Relaxed structures from a DFT study of a free-standing (10-10) film of 12 cation layers cut from α (corundum, R-3c) Al2O3; indexed on a 4.8 × 4.8 × 13.0 Å cell, with 6 H2O taken up on each face per 62 Å² cell

They can include metastable forms, forms that only their symmetry keeps from distorting, and reference structures, such as a clean host or a free molecule. Many lattices were held, and may come from another functional. Learned potentials proposed many of the starting structures, and made any amorphous part.

A film (48 Al, 24 H and 84 O atoms), relaxed in r2SCAN+rVV10:
156
Lattice="4.7496 0 0 0 12.9631 0 0 0 33.5" pbc="T T F"
H 2.713 0.598 6.978
H 1.726 3.79 6.984
H 2.077 7.078 6.978
H 3.062 10.271 6.983
H 2.445 2.1 7.606
H 2.343 8.581 7.606
O 3.028 1.198 7.668
O 1.608 3.21 7.742
O 1.76 7.678 7.668
O 3.18 9.691 7.741
O 3.121 5.465 7.944
O 1.668 11.947 7.943
H 4.089 5.435 8.052
H 0.7 11.917 8.052
H 0.302 1.165 8.501
H 4.598 3.422 8.475
H 4.487 7.645 8.501
H 0.191 9.903 8.474
Al 2.447 0.21 9.213
O 3.957 3.235 9.18
Al 2.349 4.169 9.162
O 0.969 5.478 9.208
Al 2.342 6.691 9.213
O 0.833 9.716 9.179
Al 2.441 10.65 9.161
O 3.82 11.96 9.208
O 0.789 1.09 9.335
O 3.999 7.571 9.335
O 3.13 5.43 10.493
O 1.658 11.911 10.492
O 3.313 1.105 10.577
Al 0.002 2.411 10.593
Al 0.046 6.192 10.592
O 1.476 7.586 10.577
Al 0.038 8.892 10.592
Al 4.743 12.674 10.592
O 1.652 3.259 10.658
O 3.137 9.74 10.657
O 0.739 1.089 11.821
O 4.049 7.571 11.821
Al 2.386 1.931 11.946
Al 2.4 4.566 11.943
Al 2.403 8.413 11.946
Al 2.389 11.048 11.943
O 3.84 3.251 11.961
O 0.949 9.732 11.961
O 0.755 5.402 12.081
O 4.034 11.884 12.081
O 1.661 3.242 13.203
O 3.128 9.724 13.203
Al 0.019 0.25 13.321
Al 0.018 4.089 13.329
O 3.316 5.41 13.324
Al 0.02 6.731 13.321
Al 0.021 10.57 13.329
O 1.473 11.891 13.324
O 3.119 1.087 13.43
O 1.669 7.569 13.43
O 0.748 5.408 14.587
O 4.042 11.89 14.587
O 0.938 1.089 14.691
Al 2.393 2.406 14.69
Al 2.395 6.247 14.693
O 3.851 7.57 14.691
Al 2.396 8.888 14.69
Al 2.394 12.728 14.693
O 4.039 3.247 14.806
O 0.75 9.729 14.806
O 3.12 1.087 15.953
O 1.669 7.568 15.953
Al 0.018 1.927 16.065
O 1.474 3.247 16.062
Al 0.02 4.569 16.068
Al 0.021 8.409 16.065
O 3.315 9.729 16.062
Al 0.02 11.05 16.067
O 3.122 5.408 16.176
O 1.667 11.89 16.176
O 4.042 3.247 17.324
O 0.748 9.728 17.324
Al 2.393 0.246 17.436
Al 2.395 4.086 17.433
O 0.941 5.408 17.439
Al 2.396 6.728 17.436
Al 2.395 10.568 17.433
O 3.848 11.889 17.439
O 0.745 1.087 17.548
O 4.043 7.569 17.548
O 3.125 5.408 18.694
O 1.664 11.89 18.694
O 3.313 1.085 18.81
Al 0.019 2.408 18.808
Al 0.021 6.249 18.811
O 1.476 7.567 18.81
Al 0.02 8.89 18.808
Al 0.018 12.731 18.811
O 1.667 3.247 18.913
O 3.122 9.729 18.913
O 0.745 1.087 20.071
O 4.044 7.569 20.071
Al 2.394 1.925 20.18
O 3.848 3.246 20.177
Al 2.396 4.567 20.172
Al 2.395 8.406 20.18
O 0.941 9.728 20.176
Al 2.393 11.048 20.172
O 0.753 5.414 20.298
O 4.036 11.895 20.297
O 1.66 3.254 21.42
O 3.129 9.736 21.42
O 3.324 5.406 21.54
O 1.465 11.887 21.54
Al 0.011 0.243 21.554
Al 0.014 4.09 21.558
Al 0.028 6.725 21.555
Al 0.025 10.572 21.557
O 3.114 1.086 21.68
O 1.674 7.568 21.68
O 0.763 5.399 22.843
O 4.026 11.881 22.843
O 0.938 1.071 22.923
Al 2.369 2.466 22.909
Al 2.413 6.247 22.909
O 3.851 7.553 22.923
Al 2.42 8.948 22.909
Al 2.376 12.729 22.908
O 4.034 3.228 23.008
O 0.755 9.71 23.008
O 3.165 1.087 24.165
O 1.624 7.569 24.165
Al 0.073 1.967 24.287
O 1.446 3.18 24.293
Al 0.067 4.49 24.339
O 3.208 5.424 24.322
Al 4.716 8.449 24.287
O 3.343 9.662 24.293
Al 4.723 10.972 24.339
O 1.581 11.905 24.322
H 2.678 1.013 25
H 2.567 5.238 25.027
H 2.111 7.495 25
H 2.223 11.719 25.026
H 3.076 3.224 25.448
H 1.713 9.705 25.449
O 4.044 3.193 25.557
O 0.745 9.675 25.557
O 0.655 0.98 25.833
O 0.807 5.449 25.759
O 4.135 7.462 25.833
O 3.983 11.931 25.759
H 0.071 0.078 25.895
H 4.718 6.56 25.895
H 0.339 1.581 26.522
H 0.69 4.87 26.518
H 4.451 8.062 26.522
H 4.1 11.351 26.517

A film (48 Al, 24 H and 84 O atoms), relaxed in r2SCAN+rVV10:
156
Lattice="4.7496 0 0 0 12.9631 0 0 0 33.6" pbc="T T F"
H 2.997 0.627 7.011
H 1.742 7.108 7.011
H 2.012 3.795 7.057
H 2.728 10.276 7.057
H 2.405 2.32 7.677
H 2.335 8.802 7.677
O 3.166 1.19 7.772
O 1.764 3.191 7.768
O 1.574 7.672 7.773
O 2.976 9.672 7.768
O 3.049 5.464 7.978
H 4.016 5.503 7.97
O 1.69 11.946 7.978
H 0.723 11.985 7.97
H 0.245 1.207 8.561
H 4.496 7.688 8.562
H 4.656 3.998 8.999
H 0.084 10.479 8.999
Al 2.465 0.234 9.191
Al 2.275 6.716 9.191
O 4.015 3.313 9.271
Al 2.384 4.177 9.273
O 0.93 5.411 9.276
O 0.725 9.795 9.271
Al 2.356 10.658 9.273
O 3.81 11.893 9.276
O 0.782 1.083 9.37
O 3.959 7.564 9.37
O 3.312 1.106 10.603
Al 0 2.397 10.649
O 3.093 5.437 10.551
Al 0.006 6.2 10.642
O 1.429 7.587 10.603
Al 4.741 8.878 10.649
O 1.647 11.919 10.551
Al 4.735 12.682 10.642
O 1.65 3.244 10.721
O 3.09 9.725 10.721
O 0.728 1.083 11.877
O 4.012 7.564 11.877
Al 2.38 1.923 11.995
O 3.826 3.239 12.028
Al 2.376 4.564 12.01
Al 2.36 8.404 11.995
O 0.914 9.72 12.027
Al 2.364 11.046 12.01
O 0.726 5.401 12.133
O 4.014 11.883 12.132
O 1.641 3.24 13.262
O 3.099 9.721 13.262
Al 0 0.243 13.377
Al 4.746 4.081 13.389
O 3.291 5.405 13.385
Al 4.74 6.725 13.377
Al 4.743 10.563 13.389
O 1.449 11.887 13.385
O 3.099 1.08 13.484
O 1.64 7.561 13.484
O 0.722 5.402 14.646
O 4.018 11.884 14.645
O 0.916 1.084 14.749
Al 2.37 2.402 14.747
O 3.824 7.566 14.749
Al 2.37 8.884 14.747
Al 2.368 6.242 14.754
Al 2.372 12.724 14.753
O 4.016 3.242 14.868
O 0.724 9.723 14.868
O 3.097 1.081 16.012
O 1.643 7.562 16.012
Al 4.745 1.922 16.125
O 1.45 3.242 16.123
Al 4.745 4.563 16.128
Al 4.745 8.404 16.125
O 3.29 9.723 16.123
Al 4.745 11.045 16.128
O 3.097 5.403 16.237
O 1.642 11.885 16.237
O 4.017 3.241 17.386
O 0.722 9.723 17.387
Al 2.369 0.241 17.497
Al 2.37 4.08 17.496
O 0.916 5.402 17.5
Al 2.371 6.723 17.497
Al 2.37 10.562 17.496
O 3.824 11.884 17.5
O 0.722 1.082 17.61
O 4.018 7.563 17.61
O 3.1 5.403 18.757
O 1.64 11.884 18.757
O 3.289 1.08 18.873
Al 4.745 2.403 18.871
Al 4.746 6.243 18.874
O 1.452 7.561 18.873
Al 4.745 8.885 18.871
Al 4.744 12.725 18.874
O 1.642 3.242 18.977
O 3.098 9.724 18.977
O 0.721 1.081 20.135
O 4.02 7.563 20.135
Al 2.37 1.919 20.245
O 3.824 3.241 20.241
Al 2.373 4.562 20.236
Al 2.37 8.401 20.245
O 0.916 9.722 20.241
Al 2.368 11.043 20.236
O 0.729 5.408 20.362
O 4.012 11.89 20.362
O 1.636 3.249 21.485
O 3.105 9.73 21.485
Al 4.737 0.238 21.62
Al 4.74 4.085 21.623
O 3.3 5.4 21.606
Al 0.004 6.72 21.62
Al 0.001 10.566 21.623
O 1.441 11.882 21.606
O 3.091 1.081 21.745
O 1.65 7.562 21.745
O 0.739 5.394 22.909
O 4.002 11.875 22.909
O 0.914 1.066 22.989
Al 2.346 2.461 22.975
Al 2.389 6.242 22.975
O 3.827 7.548 22.989
Al 2.396 8.942 22.975
Al 2.352 12.723 22.975
O 4.01 3.223 23.075
O 0.731 9.704 23.074
O 3.141 1.082 24.232
O 1.601 7.563 24.232
Al 0.049 1.962 24.354
O 1.423 3.175 24.359
Al 0.044 4.485 24.406
O 3.185 5.419 24.388
Al 4.693 8.443 24.354
O 3.319 9.656 24.359
Al 4.698 10.966 24.406
O 1.556 11.9 24.388
H 2.654 1.008 25.066
H 2.544 5.234 25.094
H 2.088 7.489 25.066
H 2.197 11.715 25.094
H 3.054 3.219 25.517
H 1.688 9.7 25.517
O 4.021 3.188 25.625
O 0.721 9.669 25.624
O 0.784 5.445 25.825
O 3.958 11.926 25.826
O 0.631 0.975 25.9
O 4.112 7.456 25.9
H 0.047 0.073 25.963
H 4.695 6.555 25.962
H 0.315 1.576 26.589
H 0.668 4.865 26.584
H 4.427 8.057 26.589
H 4.075 11.347 26.585

A film (48 Al, 24 H and 84 O atoms), relaxed in r2SCAN+rVV10:
156
Lattice="4.7496 0 0 0 12.9631 0 0 0 33.6" pbc="T T F"
H 3.045 0.617 7.015
H 1.938 7.087 7.044
H 2.997 10.231 7.056
H 2.327 2.31 7.681
H 2.299 8.6 7.69
O 3.167 1.182 7.784
O 1.721 3.176 7.795
O 1.679 7.684 7.76
O 3.121 9.652 7.816
H 0.791 2.918 7.869
O 3.043 5.493 8.007
H 4.007 5.502 7.951
O 1.659 11.918 7.999
H 0.691 11.902 8.095
H 0.164 1.046 8.589
H 4.463 7.666 8.574
H 0.164 9.917 8.557
Al 2.454 0.213 9.197
O 4.057 3.352 9.233
Al 2.38 4.172 9.23
H 4.641 4.15 9.177
Al 2.409 10.649 9.238
O 0.928 5.429 9.294
Al 2.306 6.697 9.265
O 0.801 9.712 9.259
O 3.805 11.918 9.282
O 0.76 1.061 9.368
O 3.973 7.565 9.405
O 3.3 1.121 10.598
Al 4.742 2.384 10.641
O 3.108 5.431 10.557
O 1.445 7.57 10.641
O 1.649 11.901 10.556
Al 4.739 12.654 10.64
O 1.645 3.249 10.711
Al 0.017 6.216 10.679
Al 0.005 8.895 10.663
O 3.105 9.722 10.732
O 0.726 1.081 11.874
O 4.025 7.564 11.893
Al 2.377 1.92 11.991
O 3.829 3.241 12.019
Al 2.38 4.554 12.009
Al 2.375 8.409 12.013
O 0.924 9.722 12.03
Al 2.37 11.046 12.004
O 0.734 5.397 12.145
O 4.018 11.881 12.14
O 1.645 3.236 13.259
O 3.106 9.719 13.27
Al 0.003 0.244 13.374
Al 0 4.077 13.388
O 3.296 5.402 13.388
Al 4.749 6.722 13.394
Al 0 10.566 13.394
O 1.454 11.885 13.387
O 3.102 1.08 13.482
O 1.648 7.561 13.495
O 4.023 11.884 14.649
O 0.92 1.083 14.748
Al 2.375 2.399 14.745
O 0.728 5.4 14.651
Al 2.375 6.24 14.757
O 3.83 7.563 14.757
Al 2.375 8.883 14.756
Al 2.376 12.722 14.752
O 4.021 3.239 14.866
O 0.729 9.722 14.871
O 3.102 1.08 16.01
O 1.648 7.562 16.017
Al 0 1.92 16.123
O 1.456 3.24 16.121
Al 0 4.56 16.13
Al 0.001 8.404 16.13
O 3.295 9.723 16.127
Al 0 11.045 16.13
O 3.103 5.401 16.239
O 1.648 11.884 16.238
O 4.023 3.24 17.385
O 0.728 9.723 17.388
Al 2.374 0.241 17.495
Al 2.375 4.078 17.494
O 0.921 5.401 17.501
Al 2.377 6.721 17.499
Al 2.375 10.562 17.497
O 3.829 11.884 17.501
O 0.727 1.081 17.608
O 4.024 7.562 17.612
O 3.106 5.402 18.756
O 1.645 11.884 18.756
O 3.294 1.08 18.87
Al 0.001 2.402 18.869
Al 0.002 6.242 18.873
O 1.457 7.56 18.873
Al 0 8.884 18.872
Al 4.749 12.725 18.873
O 1.648 3.241 18.975
O 3.103 9.723 18.977
O 0.726 1.081 20.132
O 4.025 7.563 20.134
Al 2.375 1.919 20.241
O 3.829 3.24 20.238
Al 2.377 4.561 20.234
Al 2.375 8.401 20.243
O 0.922 9.722 20.24
Al 2.374 11.043 20.235
O 0.734 5.408 20.36
O 4.017 11.89 20.36
O 1.641 3.248 21.481
O 3.11 9.73 21.483
Al 4.742 0.238 21.617
Al 4.745 4.085 21.619
O 3.305 5.4 21.602
Al 0.009 6.719 21.618
Al 0.006 10.567 21.62
O 1.446 11.882 21.603
O 3.095 1.081 21.741
O 1.655 7.562 21.743
O 0.744 5.394 22.906
O 4.007 11.875 22.906
O 0.918 1.066 22.985
Al 2.35 2.46 22.971
Al 2.394 6.242 22.971
O 3.832 7.548 22.986
Al 2.401 8.942 22.972
Al 2.357 12.723 22.971
O 4.015 3.223 23.07
O 0.736 9.704 23.071
O 3.145 1.081 24.227
O 1.606 7.563 24.228
Al 0.053 1.962 24.349
O 1.426 3.175 24.355
Al 0.048 4.484 24.401
O 3.189 5.418 24.384
Al 4.698 8.443 24.35
O 3.324 9.656 24.356
Al 4.703 10.966 24.402
O 1.562 11.9 24.384
H 2.658 1.008 25.062
H 2.548 5.232 25.089
H 2.093 7.489 25.063
H 2.202 11.714 25.09
H 3.056 3.219 25.51
H 1.695 9.701 25.511
O 4.024 3.188 25.619
O 0.727 9.67 25.62
O 0.787 5.444 25.821
O 3.963 11.926 25.821
O 0.635 0.975 25.895
O 4.116 7.456 25.896
H 0.052 0.073 25.957
H 4.699 6.554 25.958
H 0.318 1.576 26.584
H 0.67 4.864 26.58
H 4.433 8.057 26.585
H 4.081 11.346 26.58

A film (48 Al, 24 H and 84 O atoms), relaxed in r2SCAN+rVV10:
156
Lattice="4.7496 0 0 0 12.9631 0 0 0 33.6" pbc="T T F"
H 1.632 3.758 6.99
H 3.044 10.266 7.009
H 2.671 0.55 7.052
H 2.868 5.667 7.161
H 2.475 2.049 7.633
O 3.034 1.179 7.696
H 2.322 8.534 7.68
O 1.594 3.246 7.801
O 1.743 7.658 7.787
O 3.184 9.703 7.776
O 3.206 5.456 8.033
O 1.67 11.969 7.976
H 0.846 7.942 8.06
H 0.703 11.923 8.082
H 0.297 1.134 8.547
H 4.633 3.344 8.485
H 0.311 5.498 8.533
H 0.158 9.932 8.514
O 3.991 3.21 9.204
Al 2.427 4.145 9.21
O 0.822 9.753 9.204
Al 2.445 10.646 9.19
O 3.816 11.97 9.249
Al 2.438 0.2 9.279
O 0.964 5.481 9.262
Al 2.48 6.793 9.287
O 0.792 1.09 9.378
O 4.065 7.555 9.452
O 3.107 5.403 10.503
O 1.652 11.92 10.533
O 3.311 1.11 10.62
Al 0.01 2.401 10.644
Al 0.007 8.872 10.572
Al 4.736 12.665 10.64
O 1.654 3.263 10.68
Al 4.746 6.315 10.679
O 1.494 7.568 10.654
O 3.121 9.755 10.702
O 0.737 1.093 11.863
O 4.035 7.581 11.941
Al 2.387 1.933 11.993
O 3.832 3.255 11.994
Al 2.379 4.572 11.988
Al 2.388 8.422 12.005
O 0.927 9.729 11.988
Al 2.373 11.041 11.98
O 0.733 5.41 12.107
O 4.021 11.888 12.125
O 1.649 3.247 13.238
O 3.105 9.732 13.257
Al 0.01 0.244 13.366
Al 0.001 4.097 13.368
O 3.299 5.406 13.371
Al 0.011 6.739 13.396
Al 0.008 10.56 13.363
O 1.459 11.892 13.364
O 3.112 1.091 13.471
O 1.659 7.571 13.496
O 0.735 5.408 14.633
O 4.03 11.891 14.63
O 0.928 1.092 14.731
Al 2.381 2.408 14.733
Al 2.383 6.251 14.747
Al 2.381 8.89 14.745
Al 2.383 12.726 14.734
O 4.027 3.25 14.848
O 3.836 7.567 14.762
O 0.732 9.729 14.855
O 3.108 1.088 15.992
O 1.652 7.568 16.013
Al 0.006 1.926 16.107
O 1.461 3.25 16.107
Al 0.006 4.568 16.116
Al 0.006 8.411 16.125
O 3.3 9.73 16.117
Al 0.006 11.05 16.11
O 3.108 5.408 16.229
O 1.654 11.89 16.221
O 4.028 3.248 17.37
O 0.733 9.729 17.379
Al 2.38 0.245 17.474
Al 2.381 4.088 17.483
O 0.926 5.406 17.492
Al 2.381 6.73 17.492
Al 2.382 10.568 17.49
O 3.836 11.889 17.483
O 0.735 1.088 17.586
O 4.028 7.568 17.607
O 1.654 11.89 18.745
O 3.3 1.089 18.838
O 3.109 5.406 18.751
Al 0.004 2.405 18.853
Al 0.006 6.248 18.866
O 1.459 7.564 18.869
Al 0.004 8.893 18.865
Al 0.006 12.729 18.855
O 1.652 3.248 18.966
O 3.107 9.728 18.97
O 0.728 1.085 20.103
O 4.024 7.566 20.128
Al 2.376 1.917 20.203
O 3.837 3.25 20.228
Al 2.385 4.56 20.231
Al 2.377 8.412 20.234
O 0.927 9.727 20.236
Al 2.378 11.06 20.237
O 4.031 11.887 20.343
O 0.738 5.409 20.362
O 1.654 3.247 21.492
O 3.115 9.731 21.476
Al 4.748 0.235 21.596
Al 0.008 4.084 21.611
O 3.305 5.402 21.605
Al 0 6.724 21.606
Al 0.013 10.579 21.62
O 1.459 11.891 21.613
O 3.101 1.076 21.659
O 1.65 7.563 21.736
O 0.893 1.089 22.946
Al 2.392 2.342 22.92
O 0.733 5.394 22.919
O 4.015 11.865 22.898
Al 2.378 6.256 22.955
O 3.826 7.547 22.979
Al 2.399 8.955 22.96
Al 2.381 12.749 23.028
O 4.031 3.254 23.096
O 0.734 9.7 23.067
O 3.072 1.102 24.148
O 1.595 7.567 24.222
Al 4.657 1.865 24.312
O 1.424 3.176 24.338
Al 4.698 8.457 24.32
Al 4.712 4.513 24.389
O 3.147 5.447 24.395
O 3.32 9.651 24.351
Al 4.691 10.975 24.41
O 1.564 11.867 24.397
H 2.077 3.159 25.066
H 2.506 5.314 25.114
H 2.089 7.522 25.052
H 2.229 11.688 25.086
H 1.539 0.713 25.541
H 1.684 9.697 25.518
O 3.932 3.202 25.566
O 0.717 9.651 25.624
O 0.642 0.998 25.813
O 0.793 5.412 25.8
O 3.95 11.917 25.824
H 0.062 0.123 25.92
O 4.102 7.479 25.904
H 4.661 6.609 25.966
H 4.27 2.991 26.437
H 4.465 8.108 26.547
H 0.755 4.9 26.61
H 4.09 11.353 26.591

A film (48 Al, 24 H and 84 O atoms), relaxed in r2SCAN+rVV10:
156
Lattice="4.7496 0 0 0 12.9631 0 0 0 33.6" pbc="T T F"
H 1.688 3.775 7.017
H 1.657 7.192 7.01
H 1.938 12.012 7.178
H 2.433 2.059 7.665
H 2.775 8.912 7.651
O 3.021 1.187 7.775
O 1.557 3.207 7.783
O 1.708 7.733 7.802
O 3.186 9.821 7.8
H 3.917 1.476 8.039
O 3.078 5.454 7.977
H 4.042 5.388 8.084
H 4.122 9.734 8.105
O 1.565 11.952 8.059
H 4.593 3.434 8.52
H 1.014 8.917 8.52
H 4.444 11.955 8.531
H 4.51 7.42 8.563
O 0.756 9.667 9.119
O 3.928 3.26 9.21
Al 2.306 4.153 9.191
Al 2.309 6.669 9.22
Al 2.276 0.332 9.26
O 0.927 5.467 9.252
Al 2.303 10.679 9.251
O 3.8 11.949 9.268
O 3.974 7.548 9.362
O 0.689 1.071 9.459
O 3.093 5.429 10.533
O 1.632 11.869 10.516
Al 4.746 2.386 10.574
Al 0.009 6.163 10.64
O 1.448 7.588 10.602
Al 0 8.867 10.635
O 3.254 1.075 10.65
O 1.631 3.263 10.707
O 3.115 9.742 10.673
Al 0.004 12.797 10.679
O 0.715 1.091 11.942
O 4.021 7.568 11.857
Al 2.362 1.933 11.999
O 3.825 3.238 11.988
Al 2.38 4.554 11.975
Al 2.369 8.399 11.981
O 0.924 9.729 11.978
Al 2.378 11.044 11.999
O 0.731 5.4 12.125
O 4.019 11.883 12.105
O 3.106 9.718 13.23
O 1.647 3.244 13.255
Al 4.739 0.249 13.393
Al 4.745 4.07 13.359
O 3.294 5.404 13.361
Al 4.745 6.717 13.362
Al 0.003 10.569 13.361
O 1.453 11.877 13.368
O 3.092 1.08 13.488
O 1.643 7.565 13.464
O 0.724 5.404 14.628
O 4.018 11.88 14.624
Al 2.372 2.401 14.736
Al 2.372 6.236 14.73
O 3.826 7.565 14.726
Al 2.374 8.88 14.727
Al 2.37 12.726 14.737
O 0.916 1.078 14.752
O 4.021 3.241 14.848
O 0.727 9.72 14.838
O 3.101 1.079 15.997
O 1.646 7.562 15.989
Al 4.746 1.923 16.111
O 1.454 3.243 16.107
Al 0 4.562 16.104
Al 4.748 8.4 16.101
O 3.294 9.721 16.097
Al 4.748 11.04 16.105
O 3.101 5.404 16.216
O 1.646 11.879 16.215
O 4.021 3.243 17.366
O 0.726 9.719 17.36
Al 2.372 0.237 17.471
Al 2.375 4.082 17.473
O 0.919 5.402 17.479
Al 2.373 6.722 17.473
Al 2.374 10.56 17.474
O 3.829 11.879 17.473
O 0.727 1.08 17.584
O 4.021 7.561 17.585
O 3.103 5.401 18.737
O 1.647 11.882 18.732
O 3.293 1.081 18.83
Al 4.747 2.399 18.845
Al 4.749 6.242 18.848
O 1.452 7.559 18.848
Al 4.747 8.886 18.846
Al 4.748 12.722 18.843
O 1.646 3.242 18.956
O 3.1 9.719 18.951
O 0.721 1.079 20.093
O 4.018 7.559 20.107
Al 2.368 1.911 20.19
O 3.831 3.244 20.216
Al 2.379 4.554 20.216
Al 2.37 8.405 20.214
O 0.92 9.72 20.216
Al 2.372 11.052 20.221
O 0.732 5.404 20.344
O 4.024 11.879 20.327
O 1.648 3.242 21.477
O 3.109 9.724 21.455
Al 4.741 0.228 21.581
O 3.094 1.069 21.644
Al 0.003 4.079 21.595
O 3.299 5.397 21.586
Al 4.744 6.717 21.586
Al 0.007 10.572 21.6
O 1.453 11.883 21.595
O 1.644 7.557 21.715
O 0.887 1.082 22.93
Al 2.386 2.336 22.903
O 0.727 5.388 22.9
Al 2.372 6.25 22.935
Al 2.392 8.948 22.939
O 4.008 11.858 22.879
O 3.819 7.541 22.957
O 0.727 9.693 23.045
Al 2.374 12.742 23.009
O 4.024 3.247 23.078
O 3.066 1.095 24.13
O 1.589 7.561 24.2
Al 4.65 1.859 24.294
O 1.419 3.171 24.32
Al 4.691 8.45 24.298
O 3.313 9.644 24.329
Al 4.706 4.507 24.37
O 3.142 5.441 24.374
Al 4.684 10.968 24.389
O 1.557 11.859 24.377
H 2.072 3.155 25.048
H 2.082 7.515 25.031
H 2.501 5.309 25.093
H 2.222 11.682 25.066
H 1.534 0.709 25.52
O 3.926 3.198 25.546
H 1.676 9.69 25.497
O 0.709 9.643 25.603
O 0.637 0.992 25.793
O 0.789 5.409 25.778
O 3.944 11.91 25.803
H 0.059 0.117 25.9
H 4.655 6.603 25.944
O 4.094 7.471 25.882
H 4.263 2.988 26.419
H 4.457 8.102 26.524
H 0.755 4.9 26.59
H 4.083 11.348 26.57

A film (48 Al, 24 H and 84 O atoms), relaxed in r2SCAN+rVV10:
156
Lattice="4.7496 0 0 0 12.9631 0 0 0 33.6" pbc="T T F"
H 3.107 10.186 6.989
H 2.788 5.451 7.18
H 1.931 12.138 7.152
H 1.677 2.577 7.433
H 2.133 8.473 7.697
O 3.233 1.03 7.764
O 1.417 3.404 7.848
O 1.617 7.612 7.818
O 3.155 9.713 7.822
H 3.435 1.964 7.873
O 1.613 11.955 8.039
O 3.169 5.456 8.06
H 0.705 7.819 8.129
H 4.728 3.378 8.518
H 0.318 5.432 8.535
H 0.088 9.793 8.495
H 0.192 1.045 8.591
H 4.494 11.866 8.556
Al 2.444 0.289 9.19
O 3.989 3.208 9.185
Al 2.407 4.116 9.181
O 0.745 9.734 9.216
Al 2.334 10.599 9.213
O 0.934 5.465 9.294
Al 2.452 6.747 9.279
O 3.866 11.913 9.303
O 0.761 1.063 9.395
O 4.029 7.543 9.456
O 3.09 5.388 10.521
O 1.69 11.908 10.497
O 3.316 1.076 10.633
Al 0 2.417 10.63
Al 4.719 8.837 10.595
O 1.653 3.24 10.708
Al 4.72 6.287 10.678
O 1.467 7.553 10.659
O 3.088 9.742 10.703
Al 0.048 12.724 10.717
O 0.741 1.08 11.891
O 4.014 7.573 11.947
Al 2.389 1.928 11.998
O 3.83 3.236 12.005
Al 2.366 4.561 11.988
Al 2.36 8.402 12.005
O 0.91 9.723 11.987
Al 2.376 11.027 11.984
O 0.718 5.399 12.121
O 4.027 11.877 12.124
O 1.644 3.236 13.254
O 3.095 9.726 13.258
Al 0.003 0.237 13.396
Al 4.744 4.084 13.375
O 3.287 5.394 13.38
Al 4.746 6.724 13.399
Al 0.003 10.548 13.368
O 1.458 11.883 13.364
O 3.108 1.079 13.482
O 1.644 7.563 13.502
O 0.724 5.4 14.642
O 4.026 11.881 14.635
O 0.924 1.081 14.746
Al 2.375 2.402 14.743
Al 2.373 8.88 14.748
Al 2.378 12.718 14.742
Al 2.372 6.24 14.751
O 3.825 7.559 14.764
O 4.022 3.239 14.858
O 0.726 9.721 14.859
O 3.104 1.078 16
O 1.643 7.56 16.017
Al 0 1.921 16.117
O 1.455 3.241 16.116
Al 4.748 4.56 16.122
Al 4.748 8.4 16.127
O 3.293 9.722 16.118
Al 0 11.039 16.117
O 3.1 5.399 16.235
O 1.648 11.88 16.225
O 4.021 3.241 17.378
O 0.726 9.721 17.381
Al 2.374 0.237 17.48
Al 2.374 4.08 17.489
O 0.918 5.398 17.498
Al 2.373 6.721 17.495
Al 2.375 10.56 17.492
O 3.83 11.88 17.487
O 0.729 1.079 17.593
O 4.02 7.561 17.61
O 1.648 11.882 18.747
O 3.294 1.081 18.842
O 3.102 5.4 18.755
Al 4.747 2.398 18.859
Al 4.749 6.241 18.869
O 1.452 7.557 18.871
Al 4.747 8.886 18.867
Al 0 12.722 18.858
O 1.646 3.241 18.971
O 3.1 9.721 18.971
O 0.721 1.078 20.107
O 4.018 7.559 20.13
Al 2.369 1.911 20.206
O 3.831 3.244 20.232
Al 2.379 4.554 20.234
Al 2.371 8.406 20.235
O 0.92 9.721 20.237
Al 2.372 11.053 20.239
O 4.024 11.881 20.344
O 0.732 5.403 20.364
O 1.647 3.241 21.494
O 3.109 9.726 21.476
Al 4.742 0.229 21.598
Al 0.002 4.079 21.613
O 3.299 5.396 21.606
Al 4.744 6.718 21.608
Al 0.007 10.573 21.62
O 1.453 11.885 21.613
O 3.095 1.07 21.661
O 1.644 7.557 21.737
O 0.887 1.083 22.947
Al 2.386 2.337 22.921
O 0.727 5.389 22.92
O 4.009 11.86 22.898
Al 2.372 6.251 22.956
O 3.82 7.542 22.979
Al 2.393 8.949 22.96
Al 2.375 12.743 23.028
O 4.024 3.248 23.097
O 0.728 9.694 23.066
O 3.067 1.096 24.148
O 1.589 7.562 24.222
Al 4.651 1.86 24.313
O 1.419 3.171 24.338
Al 4.692 8.452 24.32
Al 4.706 4.507 24.39
O 3.142 5.442 24.395
O 3.314 9.645 24.35
Al 4.685 10.97 24.41
O 1.559 11.861 24.396
H 2.071 3.155 25.067
H 2.501 5.309 25.114
H 2.083 7.517 25.053
H 2.223 11.683 25.086
H 1.537 0.711 25.539
H 1.678 9.692 25.517
O 3.927 3.197 25.566
O 0.711 9.646 25.623
O 0.64 0.994 25.812
O 0.789 5.408 25.799
O 3.946 11.913 25.823
H 0.061 0.119 25.92
O 4.096 7.473 25.903
H 4.656 6.604 25.966
H 4.265 2.987 26.438
H 4.458 8.103 26.547
H 0.752 4.898 26.611
H 4.085 11.35 26.591
